Computed properties of ZrRu6Si4 (P-6m2)

This crystal was derived from ZrNi6Si4 (P-6m2; itself a constructed crystal) by replacing Ni by Ru.

How was it computed?
r2SCAN: meta-GGA DFT, gave the structure
HSE06: hybrid DFT, relaxed for itself
PBEsol: plane-wave DFT, relaxed for itself
MACE-MPA-0: machine-learned potential, relaxed for itself

Computing times, on virtual CPUs of a shared AMD EPYC server
Method | k-points | One run
r2SCAN | 6×6×9 | 72 s on 1 CPU
PBEsol | 6×6×9 | 44 s on 1 CPU
r2SCAN+rVV10 | 6×6×9 | 45 s on 1 CPU
HSE06 | 6×6×9 | 66 s on 8 CPUs
MACE-MPA-0 | n/a | under 1 s on 1 CPU
PBEsol+DMFT (w2dynamics) | 10×6×6 | not given
One run is the wall time to compute the 11-atom cell from scratch, at fixed geometry with those k-points, plus any analysis of its bands, orbitals and charges, which differs between methods. DMFT's k-points and times are for primitive cells, which can have fewer atoms, and one run covers its bands and all the iterations of its loop.

HSE06 tends to make a metal's bands too wide and its moments too large, so a GGA is often nearer to measurement. The density of states is a broadened average over interpolated bands, and can be 20% or more from the value at the Fermi level itself.

Where are the atoms?
The crystal is hexagonal, P-6m2 (No. 187), with a = 6.911 Å, c = 3.759 Å. Its sites are Si 1a (0, 0, 0), 3k (0.0570, 0.5285, 1/2); Ru 3j (0.2034, 0.4067, 0), 3k (0.2677, 0.1339, 1/2); Zr 1e (2/3, 1/3, 0).

What does the calculation predict?
Property | Method and value
Formation energy (eV/atom) | r2SCAN gives −0.597, HSE06 gives −0.714, PBEsol gives −0.599, MACE-MPA-0 gives −0.612
Volume per atom (Å³) | r2SCAN gives 14.13, HSE06 gives 13.94, PBEsol gives 13.98, MACE-MPA-0 gives 14.33
Bulk modulus (GPa) | PBEsol gives 248, MACE-MPA-0 gives 229
Density of states within 0.4 eV of E_F (states/eV per atom) | r2SCAN gives 0.79, HSE06 gives 0.50, PBEsol gives 0.85
Shear modulus (GPa) | PBEsol gives 95, MACE-MPA-0 gives 93
Debye temperature from elasticity (K) | PBEsol gives 457, MACE-MPA-0 gives 454
Highest phonon at Γ (cm⁻¹) | r2SCAN gives 419, HSE06 gives 425, PBEsol gives 426, MACE-MPA-0 gives 382

It has no band gap in r2SCAN, and the states at the Fermi level are mainly Ru d. It has none in HSE06 either. Dynamical mean-field theory (PBEsol+DMFT in w2dynamics; U = 4.7 eV and J = 0.62 eV on Ru d) describes the paramagnet at 600 K. Such results depend on U and J. The paramagnet is a Fermi liquid. It has a mass enhancement of 1.2 and no large unscreened d moment.

What is known of its stability?
At 0 K, r2SCAN finds no imaginary vibration at the zone centre.